Relaxed structures from a DFT study of As on Cu's site at the coherent twin boundary on (111) in Cu (Fm-3m)

They can include metastable forms and reference structures, such as a clean host or a free molecule. Learned potentials proposed many of the starting structures, and made any amorphous part.

A guest at one site (AsCu191), relaxed in r2SCAN:
192
Lattice="7.5852 -4.3793 0 0 8.7586 0 0 0 33.0426" pbc="T T T"
Cu 5.057 -2.92 2.044
Cu 1.265 -0.73 2.042
Cu 3.792 -0.73 2.042
Cu 6.32 -0.73 2.046
Cu 0.001 1.461 2.042
Cu 2.528 1.46 2.035
Cu 5.056 1.461 2.042
Cu 1.264 3.649 2.042
Cu 3.793 3.649 2.042
Cu 6.322 3.65 2.046
Cu 0 5.839 2.044
Cu 2.528 5.838 2.046
Cu 6.321 -3.647 4.105
Cu 5.055 -1.461 4.105
Cu 7.582 -1.458 4.105
Cu 1.264 0.73 4.102
Cu 3.793 0.73 4.102
Cu 6.321 0.732 4.105
Cu 2.528 2.92 4.102
Cu 5.06 2.921 4.105
Cu 1.262 5.108 4.105
Cu 3.794 5.108 4.105
Cu 0.002 7.298 4.105
Cu 2.528 7.295 4.105
Cu 6.318 -2.19 6.172
Cu 2.528 -0.019 6.151
Cu 5.069 -0.007 6.165
Cu 7.584 0.002 6.172
Cu 1.248 2.199 6.151
Cu 3.809 2.199 6.151
Cu 6.324 2.189 6.172
Cu 2.528 4.393 6.165
Cu 5.058 4.382 6.172
Cu 7.573 4.372 6.165
Cu 1.263 6.567 6.172
Cu 3.794 6.567 6.172
Cu 5.057 -2.92 8.255
Cu 7.552 -2.921 8.255
Cu 3.81 -0.758 8.255
Cu 6.323 -0.731 8.255
As 2.528 1.46 8.255
Cu 5.09 1.458 8.255
Cu 6.319 3.648 8.255
Cu 1.249 3.678 8.255
Cu 3.808 3.678 8.255
Cu 0 5.839 8.255
Cu 2.528 5.842 8.255
Cu 1.247 8.001 8.255
Cu 6.318 -2.19 10.339
Cu 5.069 -0.007 10.345
Cu 7.584 0.002 10.339
Cu 6.324 2.189 10.339
Cu 2.528 4.393 10.345
Cu 5.058 4.382 10.339
Cu 7.573 4.372 10.345
Cu 1.263 6.567 10.339
Cu 3.794 6.567 10.339
Cu 2.528 -0.019 10.359
Cu 1.248 2.199 10.359
Cu 3.809 2.199 10.359
Cu 6.321 -3.647 12.405
Cu 5.055 -1.461 12.405
Cu 7.582 -1.458 12.405
Cu 1.264 0.73 12.408
Cu 3.793 0.73 12.408
Cu 6.321 0.732 12.405
Cu 2.528 2.92 12.408
Cu 5.06 2.921 12.405
Cu 1.262 5.108 12.405
Cu 3.794 5.108 12.405
Cu 0.002 7.298 12.405
Cu 2.528 7.295 12.405
Cu 5.057 -2.92 14.466
Cu 1.265 -0.73 14.468
Cu 3.792 -0.73 14.468
Cu 6.32 -0.73 14.464
Cu 0.001 1.461 14.468
Cu 2.528 1.46 14.476
Cu 5.056 1.461 14.468
Cu 1.264 3.649 14.468
Cu 3.793 3.649 14.468
Cu 6.322 3.65 14.464
Cu 0 5.839 14.466
Cu 2.528 5.838 14.464
Cu 6.32 -2.189 16.527
Cu 0 0 16.528
Cu 2.528 -0.001 16.532
Cu 5.057 0 16.528
Cu 7.584 0 16.527
Cu 1.263 2.19 16.532
Cu 3.793 2.19 16.532
Cu 6.322 2.19 16.527
Cu 2.528 4.38 16.528
Cu 5.058 4.38 16.527
Cu 1.264 6.568 16.527
Cu 3.792 6.568 16.527
Cu 6.321 -3.649 18.589
Cu 5.056 -1.46 18.589
Cu 7.584 -1.459 18.59
Cu 1.264 0.73 18.59
Cu 3.793 0.73 18.59
Cu 6.321 0.73 18.589
Cu 2.528 2.92 18.59
Cu 5.058 2.92 18.59
Cu 1.264 5.109 18.589
Cu 3.793 5.109 18.589
Cu 0 7.299 18.589
Cu 2.528 7.297 18.59
Cu 2.528 1.46 20.649
Cu 5.057 -2.92 20.652
Cu 1.264 -0.73 20.65
Cu 3.793 -0.73 20.65
Cu 6.321 -0.73 20.651
Cu 0 1.46 20.65
Cu 5.057 1.46 20.65
Cu 1.264 3.65 20.65
Cu 3.793 3.65 20.65
Cu 6.321 3.65 20.651
Cu 0 5.839 20.652
Cu 2.528 5.839 20.651
Cu 3.792 -2.189 22.711
Cu 6.321 -2.189 22.711
Cu -0.001 0 22.71
Cu 2.528 0 22.71
Cu 5.057 0 22.71
Cu 1.264 2.19 22.71
Cu 3.793 2.19 22.71
Cu 6.32 2.19 22.711
Cu 0 4.379 22.711
Cu 2.528 4.38 22.71
Cu 5.057 4.379 22.711
Cu 1.265 6.569 22.711
Cu 6.321 -3.65 24.776
Cu 2.528 -1.459 24.776
Cu 5.057 -1.46 24.776
Cu 1.264 0.73 24.776
Cu 3.793 0.73 24.776
Cu 6.321 0.729 24.776
Cu 0.001 2.919 24.776
Cu 2.528 2.92 24.776
Cu 5.056 2.919 24.776
Cu 1.264 5.11 24.776
Cu 3.792 5.11 24.776
Cu -0.001 7.299 24.776
Cu 3.792 -2.189 26.842
Cu 6.321 -2.189 26.842
Cu -0.001 0 26.842
Cu 2.528 0 26.843
Cu 5.057 0 26.842
Cu 1.264 2.19 26.843
Cu 3.793 2.19 26.843
Cu 6.32 2.19 26.842
Cu 0 4.379 26.842
Cu 2.528 4.38 26.842
Cu 5.057 4.379 26.842
Cu 1.265 6.569 26.842
Cu 5.057 -2.92 28.901
Cu 1.264 -0.73 28.902
Cu 3.793 -0.73 28.902
Cu 6.321 -0.73 28.902
Cu 0 1.46 28.902
Cu 2.528 1.46 28.903
Cu 5.057 1.46 28.902
Cu 1.264 3.65 28.902
Cu 3.793 3.65 28.902
Cu 6.321 3.65 28.902
Cu 0 5.839 28.901
Cu 2.528 5.839 28.902
Cu 6.321 -3.649 30.963
Cu 5.056 -1.46 30.963
Cu 7.584 -1.459 30.963
Cu 1.264 0.73 30.963
Cu 3.793 0.73 30.963
Cu 6.321 0.73 30.963
Cu 2.528 2.92 30.963
Cu 5.058 2.92 30.963
Cu 1.264 5.109 30.963
Cu 3.793 5.109 30.963
Cu 0 7.299 30.963
Cu 2.528 7.297 30.963
Cu 6.32 -2.189 33.025
Cu 0 0 33.025
Cu 2.528 -0.001 33.021
Cu 5.057 0 33.025
Cu 7.584 0 33.025
Cu 1.263 2.19 33.021
Cu 3.793 2.19 33.021
Cu 6.322 2.19 33.025
Cu 2.528 4.38 33.025
Cu 5.058 4.38 33.025
Cu 1.264 6.568 33.025
Cu 3.792 6.568 33.025

A guest at one site (AsCu191), relaxed in r2SCAN:
192
Lattice="7.5852 -4.3793 0 0 8.7586 0 0 0 33.0426" pbc="T T T"
Cu 5.053 -2.917 2.04
Cu 1.265 -0.73 2.035
Cu 3.793 -0.728 2.043
Cu 6.319 -0.73 2.043
Cu 0 1.46 2.035
Cu 2.532 1.462 2.04
Cu 5.058 1.458 2.043
Cu 1.267 3.649 2.043
Cu 6.321 3.649 2.035
Cu 3.792 3.652 2.043
Cu 0 5.834 2.04
Cu 2.527 5.837 2.043
Cu 6.305 -3.64 4.083
Cu 2.54 -1.466 4.099
Cu 5.056 -1.458 4.111
Cu 1.281 0.739 4.083
Cu 3.794 0.729 4.111
Cu 6.32 0.729 4.111
Cu 0 2.932 4.099
Cu 2.529 2.921 4.111
Cu 5.046 2.913 4.099
Cu 1.266 5.108 4.111
Cu 3.791 5.109 4.111
Cu 0 7.28 4.083
Cu 3.792 -2.19 6.187
Cu 6.305 -2.162 6.187
As 0 0 6.196
Cu 2.56 0 6.187
Cu 5.057 0 6.187
Cu 1.28 2.217 6.187
Cu 3.793 2.19 6.187
Cu 6.305 2.162 6.187
Cu 0 4.379 6.187
Cu 2.528 4.379 6.187
Cu 5.025 4.38 6.187
Cu 1.28 6.541 6.187
Cu 5.045 -2.913 8.281
Cu 1.281 -0.739 8.298
Cu 3.794 -0.729 8.268
Cu 6.32 -0.728 8.268
Cu 0 1.479 8.298
Cu 2.54 1.466 8.281
Cu 5.056 1.458 8.268
Cu 3.791 3.65 8.268
Cu 6.304 3.64 8.298
Cu 1.265 3.651 8.268
Cu 0 5.826 8.281
Cu 2.529 5.837 8.268
Cu 3.787 -2.186 10.345
Cu 6.317 -2.19 10.343
Cu 0 0 10.349
Cu 2.53 0.003 10.343
Cu 5.057 0 10.339
Cu 1.268 2.19 10.343
Cu 3.798 2.193 10.345
Cu 6.323 2.186 10.343
Cu 0 4.373 10.345
Cu 2.528 4.379 10.339
Cu 5.055 4.382 10.343
Cu 1.262 6.566 10.343
Cu 6.321 -3.649 12.407
Cu 2.526 -1.459 12.404
Cu 5.056 -1.46 12.401
Cu 1.264 0.73 12.407
Cu 3.793 0.73 12.401
Cu 6.321 0.729 12.401
Cu 0 2.917 12.404
Cu 2.529 2.92 12.401
Cu 5.059 2.921 12.404
Cu 1.264 5.109 12.401
Cu 3.792 5.11 12.401
Cu 0 7.299 12.407
Cu 5.056 -2.919 14.465
Cu 1.264 -0.73 14.467
Cu 3.793 -0.73 14.462
Cu 6.321 -0.73 14.462
Cu 0 1.46 14.467
Cu 2.529 1.46 14.465
Cu 5.057 1.46 14.462
Cu 1.264 3.649 14.462
Cu 3.793 3.649 14.462
Cu 6.321 3.649 14.467
Cu 0 5.838 14.465
Cu 2.528 5.839 14.462
Cu 3.792 -2.189 16.525
Cu 6.321 -2.189 16.525
Cu 0 0 16.527
Cu 2.529 0 16.525
Cu 5.057 0 16.524
Cu 1.265 2.191 16.525
Cu 3.793 2.19 16.525
Cu 6.32 2.189 16.525
Cu 0 4.379 16.525
Cu 2.528 4.379 16.524
Cu 5.056 4.379 16.525
Cu 1.265 6.568 16.525
Cu 6.32 -3.649 18.585
Cu 2.529 -1.46 18.586
Cu 5.056 -1.46 18.586
Cu 1.265 0.73 18.585
Cu 3.793 0.73 18.586
Cu 6.321 0.729 18.586
Cu 0 2.92 18.586
Cu 2.529 2.92 18.586
Cu 5.056 2.919 18.586
Cu 1.264 5.109 18.586
Cu 3.792 5.11 18.586
Cu 0 7.298 18.585
Cu 5.056 -2.919 20.647
Cu 1.264 -0.73 20.646
Cu 3.793 -0.73 20.647
Cu 6.321 -0.73 20.647
Cu 0 1.459 20.646
Cu 2.529 1.46 20.647
Cu 5.057 1.46 20.647
Cu 1.264 3.65 20.647
Cu 3.792 3.649 20.647
Cu 6.321 3.65 20.646
Cu 0 5.839 20.647
Cu 2.529 5.839 20.647
Cu 3.793 -2.19 22.707
Cu 6.321 -2.19 22.707
Cu 0 0 22.707
Cu 2.528 0 22.707
Cu 5.057 0 22.707
Cu 1.264 2.189 22.707
Cu 3.792 2.19 22.707
Cu 6.321 2.19 22.707
Cu 0 4.379 22.707
Cu 2.528 4.379 22.707
Cu 5.057 4.38 22.707
Cu 1.264 6.569 22.707
Cu 6.321 -3.649 24.774
Cu 2.529 -1.46 24.773
Cu 5.057 -1.46 24.772
Cu 1.264 0.73 24.774
Cu 3.792 0.73 24.772
Cu 6.321 0.73 24.772
Cu 0 2.92 24.773
Cu 2.528 2.919 24.772
Cu 5.056 2.919 24.773
Cu 1.264 5.109 24.772
Cu 3.793 5.109 24.772
Cu 0 7.299 24.774
Cu 3.792 -2.19 26.839
Cu 6.321 -2.19 26.839
Cu 0 0 26.84
Cu 2.529 0 26.839
Cu 5.057 0 26.837
Cu 1.265 2.19 26.839
Cu 3.793 2.19 26.839
Cu 6.321 2.189 26.839
Cu 0 4.379 26.839
Cu 2.528 4.379 26.837
Cu 5.057 4.38 26.839
Cu 1.264 6.569 26.839
Cu 5.056 -2.919 28.898
Cu 1.265 -0.73 28.898
Cu 3.793 -0.729 28.899
Cu 6.32 -0.73 28.899
Cu 0 1.46 28.898
Cu 2.53 1.46 28.898
Cu 5.057 1.459 28.899
Cu 1.265 3.649 28.899
Cu 3.792 3.65 28.899
Cu 6.321 3.649 28.898
Cu 0 5.838 28.898
Cu 2.528 5.839 28.899
Cu 6.32 -3.649 30.957
Cu 2.528 -1.46 30.96
Cu 5.055 -1.459 30.961
Cu 1.265 0.73 30.957
Cu 3.794 0.731 30.961
Cu 6.321 0.728 30.961
Cu 0 2.919 30.96
Cu 2.53 2.92 30.961
Cu 5.057 2.92 30.96
Cu 1.264 5.108 30.961
Cu 3.792 5.11 30.961
Cu 0 7.298 30.957
Cu 3.791 -2.189 33.024
Cu 6.32 -2.19 33.02
Cu 0 0 33.011
Cu 2.528 0.001 33.02
Cu 5.057 0 33.022
Cu 1.265 2.189 33.02
Cu 3.794 2.191 33.024
Cu 6.322 2.189 33.02
Cu 0 4.377 33.024
Cu 2.528 4.379 33.022
Cu 5.057 4.38 33.02
Cu 1.264 6.569 33.02

A guest at one site (AsCu191), relaxed in r2SCAN:
192
Lattice="7.5852 -4.3793 0 0 8.7586 0 0 0 33.0426" pbc="T T T"
Cu 7.568 -2.91 2.017
Cu 3.804 -0.736 2.034
Cu 6.32 -0.728 2.047
Cu 2.545 1.469 2.017
Cu 5.059 1.459 2.047
Cu 7.584 1.458 2.047
Cu 6.31 3.643 2.034
Cu 1.264 3.662 2.034
Cu 3.793 3.651 2.047
Cu 2.53 5.838 2.047
Cu 5.055 5.839 2.047
Cu 1.264 8.009 2.017
Cu 5.056 -1.459 4.123
Cu 7.569 -1.432 4.123
As 1.264 0.73 4.125
Cu 3.825 0.73 4.123
Cu 6.321 0.73 4.123
Cu 2.545 2.947 4.123
Cu 5.057 2.92 4.123
Cu 7.569 2.891 4.123
Cu 1.264 5.108 4.123
Cu 3.793 5.109 4.123
Cu 6.289 5.11 4.123
Cu 2.544 7.271 4.123
Cu 6.309 -2.183 6.211
Cu 2.545 -0.01 6.228
Cu 5.059 0.001 6.199
Cu 7.583 0.001 6.199
Cu 1.264 2.209 6.228
Cu 3.804 2.197 6.211
Cu 6.321 2.188 6.199
Cu 2.53 4.38 6.199
Cu 5.055 4.38 6.199
Cu 7.568 4.369 6.228
Cu 1.264 6.555 6.211
Cu 3.793 6.567 6.199
Cu 1.264 -0.73 8.279
Cu 3.796 -0.732 8.275
Cu 6.322 -0.728 8.272
Cu -0.001 1.46 8.279
Cu 2.529 1.46 8.279
Cu 5.058 1.458 8.272
Cu 7.583 1.46 8.272
Cu 6.318 3.648 8.275
Cu 1.264 3.653 8.275
Cu 3.792 3.651 8.272
Cu 2.531 5.839 8.272
Cu 5.055 5.837 8.272
Cu 3.792 -2.189 10.34
Cu 6.32 -2.189 10.339
Cu 0 0 10.344
Cu 2.529 0 10.344
Cu 5.056 0 10.34
Cu 1.264 2.19 10.344
Cu 3.793 2.19 10.339
Cu 6.322 2.19 10.34
Cu 0 4.379 10.34
Cu 2.528 4.379 10.34
Cu 5.057 4.38 10.34
Cu 1.264 6.568 10.339
Cu 6.321 -3.649 12.402
Cu 2.528 -1.46 12.402
Cu 5.056 -1.46 12.4
Cu 1.264 0.73 12.403
Cu 3.793 0.73 12.402
Cu 6.321 0.73 12.399
Cu 0 2.919 12.402
Cu 2.529 2.919 12.402
Cu 5.057 2.92 12.4
Cu 1.264 5.109 12.4
Cu 3.793 5.109 12.399
Cu 0 7.298 12.402
Cu 5.056 -2.919 14.462
Cu 1.264 -0.73 14.462
Cu 3.793 -0.73 14.462
Cu 6.321 -0.729 14.462
Cu 0 1.46 14.462
Cu 2.529 1.46 14.462
Cu 5.057 1.46 14.462
Cu 3.793 3.65 14.462
Cu 6.32 3.649 14.462
Cu 1.264 3.65 14.462
Cu 0 5.839 14.462
Cu 2.529 5.839 14.462
Cu 3.793 -2.19 16.523
Cu 6.321 -2.19 16.522
Cu 0 0 16.522
Cu 2.529 0 16.522
Cu 5.057 0 16.523
Cu 1.264 2.19 16.522
Cu 3.793 2.19 16.522
Cu 6.32 2.19 16.523
Cu 0 4.38 16.523
Cu 2.528 4.38 16.523
Cu 5.056 4.379 16.523
Cu 1.264 6.569 16.522
Cu 6.321 -3.649 18.583
Cu 2.528 -1.46 18.583
Cu 5.057 -1.46 18.583
Cu 1.264 0.73 18.583
Cu 3.793 0.73 18.583
Cu 6.321 0.73 18.584
Cu 0 2.92 18.583
Cu 2.529 2.92 18.583
Cu 5.056 2.919 18.583
Cu 1.264 5.11 18.583
Cu 3.793 5.109 18.584
Cu 0 7.299 18.583
Cu 5.057 -2.919 20.644
Cu 1.264 -0.73 20.644
Cu 3.793 -0.73 20.643
Cu 6.321 -0.73 20.644
Cu 0 1.46 20.644
Cu 2.529 1.46 20.644
Cu 5.057 1.46 20.644
Cu 1.264 3.65 20.643
Cu 3.793 3.649 20.644
Cu 6.32 3.649 20.643
Cu 0 5.839 20.644
Cu 2.528 5.839 20.644
Cu 3.793 -2.189 22.703
Cu 6.32 -2.189 22.704
Cu 0 0 22.704
Cu 2.528 0 22.704
Cu 5.057 0 22.703
Cu 1.264 2.19 22.704
Cu 3.793 2.19 22.704
Cu 6.321 2.19 22.703
Cu 0 4.379 22.703
Cu 2.528 4.379 22.703
Cu 5.057 4.379 22.703
Cu 1.264 6.568 22.704
Cu 6.321 -3.649 24.769
Cu 2.528 -1.46 24.769
Cu 5.056 -1.459 24.77
Cu 1.264 0.73 24.77
Cu 3.793 0.73 24.769
Cu 6.321 0.73 24.768
Cu -0.001 2.92 24.769
Cu 2.529 2.92 24.769
Cu 5.057 2.92 24.77
Cu 1.264 5.108 24.77
Cu 3.793 5.109 24.768
Cu 0 7.298 24.769
Cu 3.792 -2.19 26.836
Cu 6.32 -2.189 26.835
Cu 0 0 26.834
Cu 2.529 0 26.834
Cu 5.057 0.001 26.836
Cu 1.264 2.19 26.834
Cu 3.794 2.19 26.835
Cu 6.321 2.189 26.836
Cu -0.001 4.379 26.836
Cu 2.529 4.379 26.836
Cu 5.057 4.38 26.836
Cu 1.264 6.567 26.835
Cu 5.056 -2.918 28.897
Cu 7.584 -2.919 28.892
Cu 3.792 -0.73 28.895
Cu 6.319 -0.73 28.897
Cu 2.529 1.46 28.892
Cu 5.058 1.461 28.897
Cu 1.264 3.649 28.895
Cu 3.794 3.65 28.897
Cu 6.321 3.65 28.895
Cu 0.001 5.838 28.897
Cu 2.528 5.838 28.897
Cu 1.264 8.027 28.892
Cu 1.264 0.73 30.947
Cu 6.321 -3.648 30.955
Cu 5.055 -1.459 30.96
Cu 7.584 -1.46 30.955
Cu 3.793 0.731 30.955
Cu 6.321 0.73 30.958
Cu 2.529 2.919 30.955
Cu 5.059 2.921 30.96
Cu 1.264 5.107 30.96
Cu 3.793 5.109 30.958
Cu 0.001 7.298 30.955
Cu 2.528 7.298 30.955
Cu 6.317 -2.187 33.017
Cu 0 0 33.012
Cu 2.529 0 33.012
Cu 5.057 0.002 33.021
Cu 7.583 -0.001 33.021
Cu 1.264 2.19 33.012
Cu 3.797 2.192 33.017
Cu 6.323 2.188 33.021
Cu 2.531 4.379 33.021
Cu 5.056 4.382 33.021
Cu 1.264 6.564 33.017
Cu 3.791 6.567 33.021

A guest at one site (AsCu191), relaxed in r2SCAN:
192
Lattice="7.5852 -4.3793 0 0 8.7586 0 0 0 33.0426" pbc="T T T"
Cu 5.057 -2.92 2.059
Cu 7.553 -2.92 2.059
Cu 3.809 -0.758 2.059
Cu 6.321 -0.73 2.059
As 2.528 1.46 2.059
Cu 5.089 1.46 2.059
Cu 6.321 3.649 2.059
Cu 1.248 3.677 2.059
Cu 3.809 3.677 2.059
Cu 0 5.839 2.059
Cu 2.528 5.839 2.059
Cu 1.248 8.001 2.059
Cu 6.319 -3.649 4.135
Cu 5.057 -1.462 4.135
Cu 7.574 -1.453 4.148
Cu 6.323 0.731 4.135
Cu 5.068 2.926 4.148
Cu 1.263 5.111 4.135
Cu 3.794 5.111 4.135
Cu 0 7.297 4.135
Cu 2.528 7.286 4.148
Cu 1.247 0.72 4.165
Cu 3.809 0.72 4.165
Cu 2.528 2.939 4.165
Cu 3.795 -2.189 6.203
Cu 6.32 -2.192 6.203
Cu 2.528 -0.001 6.212
Cu 5.061 -0.002 6.206
Cu 1.264 2.19 6.212
Cu 3.793 2.19 6.212
Cu 6.322 2.187 6.203
Cu 0.002 4.381 6.203
Cu 2.528 4.384 6.206
Cu 5.055 4.381 6.203
Cu 7.581 4.377 6.206
Cu 1.262 6.569 6.203
Cu 5.057 -2.92 8.271
Cu 1.264 -0.729 8.273
Cu 3.793 -0.729 8.273
Cu 6.322 -0.731 8.268
Cu 0 1.459 8.273
Cu 2.528 1.46 8.281
Cu 5.057 1.459 8.273
Cu 1.265 3.65 8.273
Cu 3.792 3.65 8.273
Cu 6.32 3.649 8.268
Cu 0 5.839 8.271
Cu 2.528 5.841 8.268
Cu 6.32 -2.189 10.336
Cu -0.001 0 10.337
Cu 2.528 -0.001 10.341
Cu 5.057 0 10.337
Cu 7.584 0 10.336
Cu 1.263 2.19 10.341
Cu 3.794 2.19 10.341
Cu 6.322 2.19 10.336
Cu 2.528 4.38 10.337
Cu 5.058 4.38 10.336
Cu 1.264 6.568 10.336
Cu 3.792 6.568 10.336
Cu 6.321 -3.649 12.397
Cu 5.056 -1.46 12.397
Cu 7.584 -1.459 12.398
Cu 1.264 0.73 12.398
Cu 3.793 0.73 12.398
Cu 6.321 0.73 12.397
Cu 2.528 2.92 12.398
Cu 5.058 2.92 12.398
Cu 1.264 5.109 12.397
Cu 3.793 5.109 12.397
Cu 0 7.299 12.397
Cu 2.528 7.298 12.398
Cu 5.057 -2.92 14.46
Cu 1.264 -0.73 14.458
Cu 3.793 -0.73 14.458
Cu 6.321 -0.73 14.458
Cu 0 1.46 14.458
Cu 2.528 1.46 14.457
Cu 5.057 1.46 14.458
Cu 1.264 3.65 14.458
Cu 3.793 3.65 14.458
Cu 6.321 3.649 14.458
Cu 0 5.839 14.46
Cu 2.528 5.839 14.458
Cu 3.792 -2.19 16.519
Cu 6.321 -2.189 16.519
Cu -0.001 0 16.519
Cu 2.528 0 16.519
Cu 5.058 0 16.519
Cu 1.264 2.19 16.519
Cu 3.792 2.19 16.519
Cu 6.321 2.19 16.519
Cu 0 4.379 16.519
Cu 2.528 4.38 16.519
Cu 5.057 4.379 16.519
Cu 1.265 6.569 16.519
Cu 6.321 -3.65 18.58
Cu 2.528 -1.46 18.58
Cu 5.057 -1.46 18.58
Cu 1.264 0.73 18.58
Cu 3.793 0.73 18.58
Cu 6.321 0.729 18.58
Cu 0 2.92 18.58
Cu 2.528 2.92 18.58
Cu 5.057 2.92 18.58
Cu 1.265 5.11 18.58
Cu 3.792 5.11 18.58
Cu -0.001 7.299 18.58
Cu 5.057 -2.92 20.64
Cu 1.264 -0.73 20.641
Cu 3.793 -0.73 20.641
Cu 6.321 -0.73 20.64
Cu 0 1.46 20.641
Cu 2.528 1.46 20.641
Cu 5.057 1.46 20.641
Cu 1.264 3.65 20.641
Cu 3.793 3.65 20.641
Cu 6.321 3.649 20.64
Cu 0 5.839 20.64
Cu 2.528 5.839 20.64
Cu 6.32 -2.189 22.7
Cu 0 0 22.701
Cu 2.528 -0.001 22.701
Cu 5.057 0 22.701
Cu 7.584 0 22.7
Cu 1.264 2.19 22.701
Cu 3.793 2.19 22.701
Cu 6.322 2.19 22.7
Cu 2.528 4.38 22.701
Cu 5.058 4.379 22.7
Cu 1.264 6.568 22.7
Cu 3.792 6.568 22.7
Cu 6.321 -3.648 24.766
Cu 5.056 -1.46 24.766
Cu 7.583 -1.459 24.766
Cu 1.264 0.73 24.765
Cu 3.793 0.73 24.765
Cu 6.321 0.731 24.766
Cu 2.528 2.92 24.765
Cu 5.059 2.921 24.766
Cu 1.263 5.108 24.766
Cu 3.793 5.108 24.766
Cu 0.001 7.298 24.766
Cu 2.528 7.297 24.766
Cu 6.32 -2.188 26.833
Cu 0.001 0 26.832
Cu 2.528 -0.001 26.829
Cu 5.056 0 26.832
Cu 7.584 0 26.833
Cu 1.263 2.19 26.829
Cu 3.794 2.19 26.829
Cu 6.322 2.191 26.833
Cu 2.528 4.379 26.832
Cu 5.058 4.38 26.833
Cu 1.265 6.567 26.833
Cu 3.792 6.567 26.833
Cu 5.057 -2.92 28.893
Cu 1.265 -0.73 28.891
Cu 3.792 -0.73 28.891
Cu 6.319 -0.729 28.896
Cu 0 1.461 28.891
Cu 2.528 1.46 28.882
Cu 5.057 1.461 28.891
Cu 1.263 3.649 28.891
Cu 3.793 3.649 28.891
Cu 6.323 3.651 28.896
Cu 0 5.839 28.893
Cu 2.528 5.837 28.896
Cu 1.264 0.73 30.948
Cu 3.793 0.73 30.948
Cu 2.528 2.92 30.948
Cu 6.32 -3.647 30.956
Cu 5.055 -1.462 30.956
Cu 7.581 -1.457 30.953
Cu 6.322 0.732 30.956
Cu 5.061 2.922 30.953
Cu 1.262 5.108 30.956
Cu 3.795 5.108 30.956
Cu 0.002 7.297 30.956
Cu 2.528 7.294 30.953
Cu 3.794 -2.191 33.025
Cu 6.319 -2.19 33.025
Cu 2.528 -0.02 32.995
Cu 5.068 -0.007 33.012
Cu 1.247 2.199 32.995
Cu 3.809 2.199 32.995
Cu 6.323 2.189 33.025
Cu 0 4.381 33.025
Cu 2.528 4.392 33.012
Cu 5.057 4.381 33.025
Cu 7.574 4.373 33.012
Cu 1.263 6.568 33.025
